Relaxed structures from a DFT study of these cases:
- C on Si's site with added H near the interface of SiO2 on the polar faces of 4H-SiC
- C on Si's site near the interface of SiO2 on the polar faces of 4H-SiC

They can include metastable forms and reference structures, such as a clean host or a free molecule. Learned potentials proposed many of the starting structures, and made any amorphous part.

A periodic cell (C92H9O63Si119, net moment 1 μB), relaxed in r2SCAN:
283
Lattice="11.0972 0 0 -0.4268 11.089 0 -0.8096 0.6209 25.9901" pbc="T T T"
C 4.058 4.632 0.496
C 4.928 1.63 0.634
C 3.171 7.621 0.625
C 7.956 1.038 0.723
C 1.881 2.378 0.745
C 0.968 5.297 0.716
C 6.155 6.859 0.692
C 8.272 9.023 0.69
C 2.313 10.555 0.744
C 10.846 0.108 0.75
C 10.008 3.048 0.773
C 7.028 3.885 0.767
C 9.179 6.062 0.803
C 0.179 8.284 0.79
C 5.299 9.811 0.769
Si 3.62 2.894 1.22
Si 2.749 5.849 1.16
Si 6.591 2.171 1.336
Si 5.734 5.125 1.284
Si 7.85 7.317 1.341
Si 4.875 8.081 1.325
Si 1.891 8.813 1.331
Si 7.029 10.317 1.256
Si 4.028 11.038 1.347
Si 1.454 0.656 1.365
Si 0.6 3.574 1.371
Si 8.732 4.313 1.379
Si -0.23 6.58 1.423
Si 9.978 9.495 1.364
Si 9.628 1.361 1.482
C 2.741 5.836 3.116
C 1.459 0.663 3.246
C 6.586 2.145 3.223
C 3.611 2.892 3.15
C 5.72 5.105 3.184
C 7.868 7.313 3.223
C 4.871 8.066 3.207
C 1.896 8.8 3.22
C 9.992 9.515 3.246
C 7.026 10.306 3.178
C 4.026 11.03 3.227
C 9.593 1.382 3.318
C 0.61 3.603 3.251
C 8.727 4.35 3.252
C -0.23 6.565 3.277
Si 6.162 0.423 3.847
Si 3.174 1.173 3.843
Si 5.3 3.379 3.83
Si 2.33 4.119 3.811
Si 7.43 5.587 3.843
Si 4.439 6.334 3.812
Si 1.487 7.066 3.841
Si 6.583 8.565 3.824
Si 0.201 1.89 3.91
Si 8.289 2.626 3.88
Si 10.436 4.838 3.882
Si 9.574 7.798 3.877
Si 3.597 9.301 3.852
Si 0.61 10.021 3.868
Si 8.718 10.745 3.886
C 6.157 0.41 5.74
C 3.169 1.166 5.747
C 5.299 3.371 5.732
C 2.328 4.117 5.725
C 7.429 5.587 5.735
C 4.44 6.334 5.716
C 1.48 7.067 5.738
C 6.578 8.558 5.723
C 3.594 9.297 5.746
C 0.187 1.891 5.787
C 8.284 2.624 5.762
C 10.43 4.843 5.763
C 9.574 7.801 5.76
C 0.609 10.024 5.763
C 8.713 10.749 5.768
Si 5.715 5.101 6.349
Si 7.853 7.32 6.35
Si 1.468 0.662 6.396
Si 9.566 1.389 6.382
Si 6.572 2.129 6.368
Si 3.598 2.885 6.377
Si 0.625 3.622 6.379
Si 8.715 4.354 6.368
Si 2.747 5.836 6.373
Si -0.229 6.572 6.367
Si 4.871 8.059 6.355
Si 1.893 8.792 6.379
Si 9.999 9.526 6.389
Si 7.003 10.271 6.381
Si 4.022 11.02 6.377
C 8.714 4.351 8.247
C 5.709 5.099 8.232
C -0.23 6.577 8.247
C 7.847 7.326 8.223
C 4.869 8.056 8.248
C 1.461 0.665 8.288
C 9.56 1.385 8.257
C 6.565 2.117 8.253
C 3.594 2.879 8.279
C 0.624 3.623 8.262
C 2.739 5.834 8.272
C 1.889 8.792 8.27
C 9.998 9.531 8.273
C 6.999 10.272 8.271
C 4.016 11.016 8.272
Si 6.976 3.848 8.833
Si 9.143 6.109 8.827
Si 7.856 0.907 8.912
Si 4.864 1.645 8.931
Si 1.89 2.396 8.925
Si 10.018 3.1 8.86
Si 4.013 4.602 8.911
Si 1.034 5.342 8.916
Si 6.148 6.82 8.866
Si 3.169 7.559 8.903
Si 0.181 8.297 8.902
Si 8.283 9.04 8.887
Si 5.29 9.779 8.899
Si 2.314 10.517 8.91
Si -0.682 11.26 8.909
C 10.022 3.087 10.729
C 6.965 3.833 10.685
C 9.134 6.119 10.68
C 7.854 0.903 10.827
C 1.882 2.404 10.835
C 4.013 4.603 10.82
C 1.027 5.341 10.835
C 6.144 6.814 10.754
C 3.17 7.561 10.804
C 0.175 8.293 10.797
C 8.282 9.04 10.776
C 5.285 9.777 10.794
C 2.307 10.519 10.801
C -0.69 11.267 10.805
C 4.858 1.643 10.861
Si 8.704 4.354 11.114
Si 1.451 0.668 11.415
Si 6.585 2.144 11.45
Si 5.749 5.08 11.374
Si -0.29 6.562 11.41
Si 7.841 7.311 11.373
Si 4.889 8.051 11.418
Si 1.884 8.792 11.42
Si 9.992 9.536 11.405
Si 6.993 10.246 11.422
Si 9.556 1.408 11.467
Si 3.578 2.894 11.498
Si 0.577 3.618 11.471
Si 2.747 5.846 11.46
Si 4.006 10.989 11.468
C 8.694 4.369 12.841
C 1.454 0.668 13.274
C 5.79 5.053 13.252
C -0.358 6.552 13.315
C 7.728 7.419 13.295
C 5.072 8.086 13.341
C 1.898 8.787 13.3
C 10.002 9.55 13.285
C 6.95 10.067 13.326
C 6.603 2.125 13.384
C 0.532 3.624 13.433
C 2.783 5.886 13.376
C 4.004 10.971 13.395
C 9.525 1.413 13.457
C 3.56 2.912 13.464
C 6.586 8.518 13.451
Si 7.572 5.481 13.806
Si 8.314 2.882 13.894
Si 10.153 4.805 13.873
Si 4.606 6.331 13.911
Si 1.386 7.083 13.912
Si 9.497 7.842 13.869
Si 0.617 10.032 13.898
Si 6.155 0.344 13.974
Si 3.144 1.136 13.966
Si 0.188 1.852 14.009
Si 5.33 3.381 13.954
Si 3.618 9.203 14.017
Si 8.66 10.689 13.958
Si 2.237 4.202 14.053
C 8.669 4.419 15.165
H 1.228 7.154 15.362
O 4.892 6.193 15.546
O 9.494 7.911 15.506
O 0.664 10.194 15.548
O 6.063 0.413 15.593
O 2.947 1.013 15.599
O 5.509 3.613 15.584
O 3.391 8.931 15.637
O 8.648 10.445 15.595
O 0.413 1.638 15.669
O 2.001 4.49 15.673
Si 1.524 0.53 16.234
O 7.005 8.509 16.207
H 8.649 4.454 16.251
H 6.757 7.588 16.324
Si 8.563 8.98 16.3
Si 5.216 4.909 16.505
Si 6.232 0.796 17.141
H 10.405 1.755 17.091
Si 2.429 5.151 17.099
O 2.515 6.765 17.084
Si 3.153 8.262 17.113
O 7.455 1.842 17.3
O 3.911 4.579 17.395
O 6.31 5.295 17.633
O 4.889 1.519 17.714
O 4.619 8.213 17.791
O 9.068 9.004 17.825
O 1.224 11.494 17.835
O 6.106 10.506 17.936
O 10.016 1.537 17.95
O 2.149 9.117 18.057
O 1.536 4.614 18.335
Si 8.615 2.179 18.38
O 8.752 3.8 18.522
Si 5.661 9.114 18.636
O 9.005 6.505 18.717
Si 1.518 10.321 18.945
Si 8.52 8.032 18.999
O 6.904 8.16 19.035
Si 4.577 2.24 19.136
Si 5.91 5.065 19.236
O 3.015 2.622 19.293
O 5.504 3.515 19.412
Si 8.732 5.101 19.491
Si 1.905 3.728 19.659
H 4.863 5.978 19.684
O 0.125 10.003 19.693
O 8.17 1.477 19.773
O 4.912 9.545 19.994
O 7.249 5.266 20.122
O 0.545 3.024 20.19
O 2.56 10.679 20.152
O 5.019 1.168 20.254
O 9.127 8.556 20.386
O 9.814 4.886 20.662
Si 4.111 10.772 20.653
O 2.451 4.681 20.881
Si -0.947 9.71 20.867
Si 8.689 1.182 21.27
Si -0.497 3.618 21.297
O 9.283 11.007 21.299
O 9.545 2.487 21.724
O 1.054 6.722 21.756
O -0.175 9.078 22.144
O 7.376 0.945 22.21
Si 1.662 5.273 22.175
O 4.543 10.694 22.213
O 0.43 4.232 22.498
Si 0.205 7.652 22.778
Si 5.643 11.541 23.064
O 9.967 6.812 23.201
O 2.542 5.536 23.506
O 5.236 1.587 23.826
O 8.832 4.462 24.086
O 1.147 7.888 24.078
O 4.092 3.701 24.212
O 9.762 2.033 24.308
O 5.088 5.986 24.308
O 3.939 8.179 24.265
O 6.676 8.248 24.269
O 2.379 10.104 24.322
O 8.712 10.372 24.322
O 6.168 10.66 24.301
O -0.001 11.246 24.321
O 2.631 1.571 24.35
Si 9.588 5.88 24.461
Si 3.681 5.18 24.603
Si 4.077 2.204 24.739
Si 5.324 7.511 24.815
Si 2.446 8.554 24.77
Si 7.318 9.67 24.827
Si 1.499 11.313 24.891
Si 9.631 11.627 24.877
Si 8.796 3.124 25.034
O 7.444 2.141 25.315
O -0.1 5.656 25.277
O 8.543 6.762 25.344
H 0.988 3.01 25.64
H 6.251 4.494 25.662
H -0.652 8.858 25.685
H 4.457 10.44 25.667

A periodic cell (C92H9O63Si119, charge +1), relaxed in r2SCAN:
283
Lattice="11.0972 0 0 -0.4268 11.089 0 -0.8096 0.6209 25.9901" pbc="T T T"
C 4.06 4.63 0.503
C 4.933 1.63 0.649
C 3.168 7.617 0.618
C 7.963 1.034 0.738
C 0.973 5.295 0.728
C 6.158 6.856 0.696
C 8.276 9.021 0.698
C 10.851 0.106 0.761
C 1.887 2.377 0.761
C 10.015 3.045 0.786
C 7.035 3.884 0.777
C 9.185 6.06 0.814
C 0.183 8.282 0.802
C 5.305 9.809 0.782
C 2.318 10.554 0.757
Si 3.627 2.894 1.232
Si 2.754 5.847 1.168
Si 6.598 2.169 1.345
Si 5.739 5.123 1.288
Si 7.854 7.314 1.346
Si 4.877 8.077 1.325
Si 1.897 8.811 1.336
Si 7.035 10.314 1.268
Si 1.46 0.655 1.375
Si 0.606 3.573 1.382
Si 8.74 4.311 1.389
Si -0.224 6.578 1.434
Si 9.983 9.493 1.372
Si 4.036 11.037 1.357
Si 9.635 1.359 1.494
C 2.754 5.836 3.131
C 6.6 2.146 3.238
C 3.623 2.894 3.166
C 5.734 5.104 3.196
C 7.88 7.31 3.235
C 4.882 8.063 3.216
C 1.909 8.796 3.229
C 7.039 10.305 3.196
C 4.04 11.03 3.24
C 1.471 0.663 3.259
C 9.605 1.384 3.334
C 0.621 3.604 3.267
C 8.74 4.35 3.268
C -0.219 6.564 3.292
C 10.003 9.514 3.259
Si 3.189 1.173 3.848
Si 5.315 3.381 3.841
Si 2.342 4.119 3.823
Si 4.454 6.331 3.822
Si 6.598 8.562 3.833
Si 6.176 0.426 3.858
Si 0.213 1.891 3.92
Si 8.303 2.628 3.894
Si 10.448 4.837 3.897
Si 7.442 5.587 3.856
Si 1.498 7.064 3.851
Si 9.586 7.796 3.885
Si 3.611 9.3 3.856
Si 0.624 10.019 3.871
Si 8.732 10.748 3.897
C 5.32 3.374 5.749
C 2.343 4.117 5.746
C 4.463 6.33 5.736
C 6.602 8.556 5.741
C 6.179 0.418 5.759
C 3.191 1.167 5.753
C 0.206 1.892 5.803
C 8.304 2.63 5.787
C 10.445 4.842 5.787
C 7.45 5.587 5.758
C 1.493 7.065 5.757
C 9.592 7.8 5.774
C 3.615 9.297 5.755
C 0.631 10.023 5.768
C 8.735 10.756 5.786
Si 1.491 0.661 6.391
Si 9.588 1.398 6.401
Si 6.594 2.139 6.39
Si 3.619 2.885 6.379
Si 0.638 3.62 6.397
Si 8.733 4.357 6.392
Si 5.741 5.097 6.371
Si 2.767 5.837 6.38
Si -0.219 6.571 6.386
Si 7.878 7.316 6.37
Si 4.892 8.059 6.359
Si 1.915 8.791 6.382
Si 10.023 9.527 6.388
Si 7.023 10.274 6.385
Si 4.044 11.022 6.379
C 1.493 0.663 8.283
C 9.588 1.402 8.293
C 6.597 2.136 8.295
C 3.623 2.878 8.282
C 0.637 3.62 8.296
C 8.737 4.356 8.289
C 5.745 5.094 8.273
C 2.766 5.838 8.283
C -0.221 6.571 8.283
C 7.881 7.318 8.261
C 4.895 8.06 8.253
C 1.918 8.79 8.279
C 10.029 9.531 8.273
C 7.024 10.277 8.275
C 4.045 11.02 8.28
Si 7.88 0.906 8.92
Si 4.893 1.648 8.937
Si 1.924 2.389 8.913
Si 10.023 3.125 8.914
Si 7.028 3.86 8.904
Si 4.037 4.601 8.91
Si 1.063 5.345 8.917
Si 9.159 6.088 8.895
Si 6.167 6.829 8.876
Si 3.204 7.563 8.911
Si 0.211 8.295 8.9
Si 8.313 9.049 8.876
Si 5.317 9.78 8.899
Si 2.345 10.517 8.905
Si -0.645 11.259 8.893
C 7.886 0.901 10.84
C 1.933 2.391 10.815
C 10.027 3.121 10.835
C 7.032 3.854 10.81
C 4.034 4.602 10.813
C 1.064 5.342 10.829
C 9.147 6.089 10.807
C 6.164 6.831 10.759
C 3.217 7.569 10.827
C 0.214 8.285 10.799
C 8.32 9.06 10.754
C 5.317 9.784 10.797
C 2.346 10.517 10.796
C -0.638 11.261 10.781
C 4.896 1.647 10.878
Si 1.497 0.662 11.399
Si 9.608 1.376 11.428
Si 0.656 3.607 11.434
Si 8.735 4.357 11.397
Si 5.745 5.107 11.377
Si -0.236 6.562 11.415
Si 7.851 7.359 11.359
Si 1.924 8.796 11.42
Si 10.035 9.533 11.379
Si 7.02 10.246 11.417
Si 6.617 2.134 11.47
Si 3.619 2.898 11.498
Si 2.778 5.854 11.453
Si 4.932 8.072 11.458
Si 4.036 10.989 11.472
C 5.735 5.108 13.229
C 7.75 7.501 13.223
C 1.504 0.665 13.256
C 0.656 3.587 13.341
C 8.644 4.47 13.315
C -0.281 6.546 13.336
C 1.936 8.8 13.295
C 10.056 9.528 13.254
C 6.989 10.115 13.312
C 9.617 1.351 13.357
C 6.635 2.11 13.425
C 2.791 5.899 13.362
C 5.102 8.122 13.41
C 4.029 10.975 13.397
C 3.624 2.919 13.474
Si 7.351 5.77 13.832
Si 9.538 7.827 13.823
C 6.676 8.586 13.815
Si 8.377 2.612 13.885
Si 10.453 4.785 13.853
Si 4.559 6.364 13.929
Si 1.446 7.111 13.921
Si 0.657 10.035 13.888
Si 8.723 10.681 13.89
Si 3.184 1.143 13.968
Si 0.253 1.841 13.977
Si 5.381 3.423 13.978
Si 2.308 4.204 14.04
Si 5.741 11.417 13.99
Si 3.635 9.218 14.051
C 9.178 3.938 14.892
H 7.362 5.822 15.304
O 6.83 8.569 15.26
H 1.266 7.186 15.364
O 9.397 7.885 15.446
O 0.68 10.206 15.531
O 8.661 10.46 15.519
O 2.963 1.025 15.593
O 0.432 1.65 15.632
O 5.606 3.674 15.591
O 1.954 4.495 15.637
O 4.738 6.174 15.552
O 5.622 11.428 15.598
H 8.622 4.46 15.664
O 3.352 8.919 15.655
Si 8.283 8.943 16.003
Si 1.537 0.541 16.223
Si 5.187 4.945 16.523
H 10.402 1.774 17.11
Si 2.386 5.12 17.093
O 2.42 6.737 17.101
Si 3.077 8.229 17.122
Si 6.198 0.676 17.164
O 7.434 1.71 17.29
O 3.866 4.53 17.355
O 8.425 8.852 17.575
O 4.861 1.41 17.722
O 6.238 5.335 17.675
O 1.649 0.428 17.818
O 4.529 8.121 17.806
O 9.994 1.505 17.943
O 6.029 10.344 17.909
O 2.104 9.124 18.057
O 1.496 4.553 18.315
Si 8.578 2.131 18.36
O 8.681 3.76 18.424
O 8.887 6.451 18.649
Si 5.521 9.015 18.705
Si 8.285 7.938 18.901
Si 1.471 10.337 18.936
Si 4.552 2.184 19.121
O 6.692 8.005 19.177
O 2.998 2.59 19.265
O 5.503 3.446 19.343
Si 5.868 5.014 19.268
Si 8.682 5.037 19.433
Si 1.881 3.682 19.649
O 0.045 10.023 19.606
O 8.129 1.467 19.764
H 4.801 5.867 19.779
O 4.756 9.512 20.016
O 7.226 5.176 20.131
O 9.043 8.6 20.143
O 0.535 2.959 20.186
O 2.465 10.699 20.18
O 4.973 1.138 20.268
O 9.805 4.823 20.565
Si 4.018 10.766 20.691
Si 10.064 9.682 20.76
O 2.425 4.64 20.867
Si 8.647 1.158 21.261
Si -0.52 3.578 21.268
O 9.214 10.963 21.265
O 9.519 2.454 21.713
O 1.046 6.694 21.736
O -0.276 8.998 22.018
O 7.334 0.927 22.2
Si 1.64 5.243 22.163
O 4.489 10.688 22.237
O 0.391 4.217 22.468
Si 0.182 7.635 22.733
Si 5.614 11.525 23.072
O 9.964 6.785 23.196
O 2.518 5.505 23.501
O 5.229 1.577 23.847
O 1.134 7.937 24.017
O 8.835 4.457 24.103
O 4.098 3.698 24.222
O 9.772 2.03 24.316
O 5.074 5.984 24.308
O 3.933 8.175 24.263
O 6.678 8.238 24.278
O 2.395 10.117 24.337
O 8.707 10.374 24.33
O 6.157 10.643 24.3
O 0 11.227 24.332
O 2.62 1.581 24.369
Si 9.594 5.874 24.471
Si 3.669 5.175 24.6
Si 4.072 2.205 24.754
Si 5.319 7.507 24.815
Si 2.436 8.557 24.753
Si 7.315 9.665 24.832
Si 1.5 11.315 24.903
Si 9.633 11.622 24.884
Si 8.803 3.117 25.046
O 7.454 2.13 25.33
O -0.088 5.666 25.286
O 8.554 6.762 25.356
H 0.996 3.012 25.655
H 6.259 4.493 25.672
H -0.648 8.853 25.697
H 4.466 10.441 25.679

A periodic cell (C92H9O63Si119, charge -1), relaxed in r2SCAN:
283
Lattice="11.0972 0 0 -0.4268 11.089 0 -0.8096 0.6209 25.9901" pbc="T T T"
C 4.05 4.64 0.495
C 4.924 1.639 0.641
C 3.156 7.628 0.612
C 7.952 1.045 0.732
C 0.961 5.305 0.722
C 6.147 6.867 0.69
C 8.267 9.031 0.697
C 10.841 0.116 0.756
C 1.876 2.387 0.753
C 10.005 3.055 0.779
C 7.024 3.895 0.77
C 9.174 6.071 0.805
C 0.172 8.293 0.794
C 5.293 9.82 0.775
C 2.308 10.566 0.75
Si 3.616 2.904 1.23
Si 2.743 5.857 1.167
Si 6.588 2.181 1.345
Si 5.728 5.134 1.287
Si 7.844 7.324 1.346
Si 4.865 8.089 1.324
Si 1.885 8.822 1.335
Si 7.023 10.325 1.267
Si 1.449 0.667 1.374
Si 0.596 3.583 1.381
Si 8.729 4.322 1.386
Si -0.235 6.589 1.43
Si 9.973 9.504 1.373
Si 4.025 11.048 1.357
Si 9.624 1.37 1.492
C 2.742 5.849 3.121
C 6.588 2.158 3.23
C 3.611 2.906 3.156
C 5.721 5.117 3.186
C 7.867 7.323 3.226
C 4.869 8.077 3.207
C 1.897 8.81 3.221
C 7.026 10.318 3.186
C 4.027 11.043 3.232
C 1.459 0.676 3.252
C 9.594 1.395 3.325
C 0.609 3.615 3.258
C 8.728 4.362 3.258
C -0.23 6.577 3.282
C 9.992 9.527 3.252
Si 5.302 3.393 3.841
Si 2.33 4.131 3.823
Si 4.441 6.345 3.821
Si 6.584 8.576 3.832
Si 6.163 0.437 3.859
Si 3.177 1.185 3.852
Si 0.201 1.903 3.922
Si 8.291 2.64 3.894
Si 10.436 4.85 3.895
Si 7.431 5.599 3.854
Si 1.487 7.078 3.851
Si 9.574 7.81 3.885
Si 3.598 9.313 3.859
Si 0.612 10.032 3.874
Si 8.72 10.76 3.898
C 6.163 0.429 5.748
C 3.178 1.181 5.748
C 5.307 3.388 5.738
C 2.332 4.132 5.735
C 7.436 5.601 5.744
C 4.449 6.347 5.722
C 1.483 7.081 5.745
C 6.586 8.572 5.727
C 3.601 9.312 5.749
C 0.193 1.906 5.794
C 8.291 2.642 5.773
C 10.434 4.857 5.773
C 9.579 7.815 5.763
C 0.618 10.037 5.763
C 8.721 10.768 5.776
Si 1.477 0.676 6.401
Si 9.574 1.41 6.404
Si 6.58 2.15 6.389
Si 3.606 2.899 6.387
Si 0.627 3.635 6.399
Si 8.721 4.37 6.39
Si 5.726 5.114 6.368
Si 2.755 5.853 6.383
Si -0.228 6.586 6.383
Si 7.862 7.332 6.366
Si 4.878 8.075 6.364
Si 1.902 8.807 6.392
Si 10.009 9.541 6.396
Si 7.01 10.288 6.389
Si 4.029 11.037 6.389
C 5.726 5.113 8.249
C 7.863 7.339 8.238
C 4.881 8.075 8.246
C 1.478 0.679 8.278
C 9.574 1.413 8.278
C 6.58 2.144 8.271
C 3.609 2.894 8.277
C 0.629 3.637 8.279
C 8.723 4.372 8.266
C 2.753 5.856 8.273
C -0.228 6.591 8.258
C 1.904 8.809 8.278
C 10.015 9.548 8.269
C 7.009 10.292 8.268
C 4.028 11.036 8.279
Si 7.866 0.924 8.927
Si 4.882 1.665 8.949
Si 1.908 2.404 8.928
Si 10.015 3.135 8.91
Si 7.003 3.87 8.882
Si 4.023 4.617 8.915
Si 1.048 5.363 8.921
Si 9.15 6.115 8.872
Si 6.156 6.843 8.876
Si 3.189 7.58 8.919
Si 0.196 8.31 8.912
Si 8.299 9.065 8.884
Si 5.302 9.796 8.907
Si 2.324 10.539 8.927
Si -0.659 11.278 8.911
C 6.995 3.862 10.746
C 9.14 6.129 10.739
C 7.87 0.918 10.827
C 1.914 2.408 10.813
C 10.016 3.136 10.791
C 4.02 4.62 10.809
C 1.05 5.365 10.814
C 6.154 6.843 10.752
C 3.204 7.588 10.823
C 0.199 8.301 10.798
C 8.305 9.075 10.754
C 5.302 9.797 10.794
C 2.319 10.545 10.811
C -0.656 11.283 10.785
C 4.886 1.663 10.873
Si 8.704 4.393 11.309
Si 5.741 5.11 11.378
Si -0.26 6.568 11.431
Si 7.849 7.363 11.362
Si 1.907 8.817 11.432
Si 10.024 9.557 11.393
Si 7.009 10.266 11.422
Si 1.459 0.7 11.47
Si 9.59 1.406 11.459
Si 6.615 2.158 11.49
Si 3.599 2.908 11.504
Si 0.632 3.628 11.453
Si 2.761 5.869 11.458
Si 4.923 8.084 11.46
Si 4.018 11.007 11.481
C 8.661 4.445 13.099
C 5.753 5.104 13.23
C 7.753 7.477 13.231
C 1.437 0.728 13.322
C 9.55 1.367 13.339
C 0.653 3.657 13.311
C -0.309 6.543 13.333
C 1.92 8.813 13.299
C 10.04 9.55 13.261
C 6.979 10.115 13.311
C 6.643 2.138 13.428
C 2.796 5.919 13.361
C 5.1 8.123 13.408
C 4.017 10.991 13.395
C 3.607 2.931 13.46
Si 7.445 5.671 13.806
Si 9.543 7.833 13.814
C 6.673 8.576 13.807
Si 10.312 4.72 13.93
Si 4.578 6.36 13.921
Si 1.411 7.111 13.906
Si 0.642 10.082 13.894
Si 8.707 10.726 13.876
Si 6.167 0.364 13.972
Si 3.137 1.158 13.959
Si 8.445 2.778 13.975
Si 5.373 3.41 13.958
Si 2.279 4.214 14.001
Si 3.624 9.229 14.039
Si 0.026 2.067 14.212
C 9.766 3.41 15.19
H 7.533 5.626 15.287
O 6.828 8.563 15.259
H 1.257 7.183 15.354
O 9.406 7.908 15.442
O 8.643 10.479 15.516
O 3.019 1 15.601
O 5.565 3.648 15.587
O 2 4.465 15.629
O 4.768 6.174 15.553
O 0.73 10.154 15.553
O 5.624 11.429 15.592
O 3.369 8.918 15.66
O 0.479 1.574 15.784
Si 8.285 8.956 15.977
Si 1.609 0.485 16.234
H 9.87 3.405 16.265
Si 5.201 4.93 16.506
Si 6.203 0.666 17.147
Si 2.407 5.099 17.067
O 2.433 6.716 17.088
Si 3.093 8.201 17.103
H 10.451 1.587 17.183
O 7.438 1.692 17.313
O 3.891 4.543 17.384
O 8.425 8.85 17.561
O 4.874 1.396 17.742
O 6.259 5.298 17.671
O 4.542 8.095 17.807
O 1.32 11.46 17.842
O 6.027 10.332 17.903
O 9.998 1.424 18.029
O 2.13 9.053 18.098
O 1.513 4.544 18.304
Si 8.587 2.093 18.372
O 8.711 3.718 18.474
O 8.902 6.438 18.653
Si 5.535 8.997 18.686
Si 8.296 7.928 18.873
Si 1.51 10.284 18.948
Si 4.56 2.17 19.13
O 6.707 7.989 19.169
O 3.006 2.577 19.286
Si 5.874 4.997 19.253
O 5.505 3.431 19.381
Si 8.687 5.024 19.432
Si 1.891 3.68 19.633
O 0.07 10.003 19.614
O 8.098 1.453 19.785
H 4.816 5.858 19.77
O 4.794 9.494 20.019
O 7.23 5.166 20.128
O 9.049 8.593 20.126
O 0.542 2.967 20.182
O 2.483 10.634 20.222
O 4.964 1.122 20.29
O 9.803 4.831 20.585
Si 10.067 9.674 20.742
Si 4.04 10.736 20.695
O 2.426 4.641 20.863
Si 8.652 1.149 21.26
Si -0.517 3.577 21.258
O 9.219 10.953 21.262
O 9.533 2.443 21.709
O 1.042 6.691 21.734
O -0.287 8.995 22.019
O 7.352 0.925 22.226
Si 1.638 5.238 22.153
O 4.519 10.658 22.244
O 0.393 4.211 22.468
Si 0.175 7.633 22.726
Si 5.619 11.525 23.074
O 9.956 6.786 23.189
O 2.513 5.504 23.495
O 5.213 1.578 23.829
O 1.126 7.938 24.012
O 8.822 4.464 24.097
O 4.102 3.707 24.22
O 9.758 2.038 24.313
O 5.064 5.998 24.3
O 3.92 8.186 24.258
O 6.664 8.255 24.272
O 2.378 10.125 24.328
O 8.7 10.38 24.328
O 6.152 10.664 24.322
O -0.01 11.243 24.326
O 2.613 1.591 24.362
Si 9.583 5.879 24.466
Si 3.663 5.182 24.597
Si 4.068 2.211 24.748
Si 5.307 7.52 24.812
Si 2.423 8.566 24.75
Si 7.308 9.676 24.837
Si 1.49 11.327 24.899
Si 9.623 11.632 24.882
Si 8.79 3.127 25.043
O 7.437 2.146 25.322
O -0.1 5.674 25.279
O 8.541 6.77 25.345
H 0.984 3.022 25.648
H 6.247 4.503 25.665
H -0.659 8.866 25.689
H 4.452 10.453 25.673
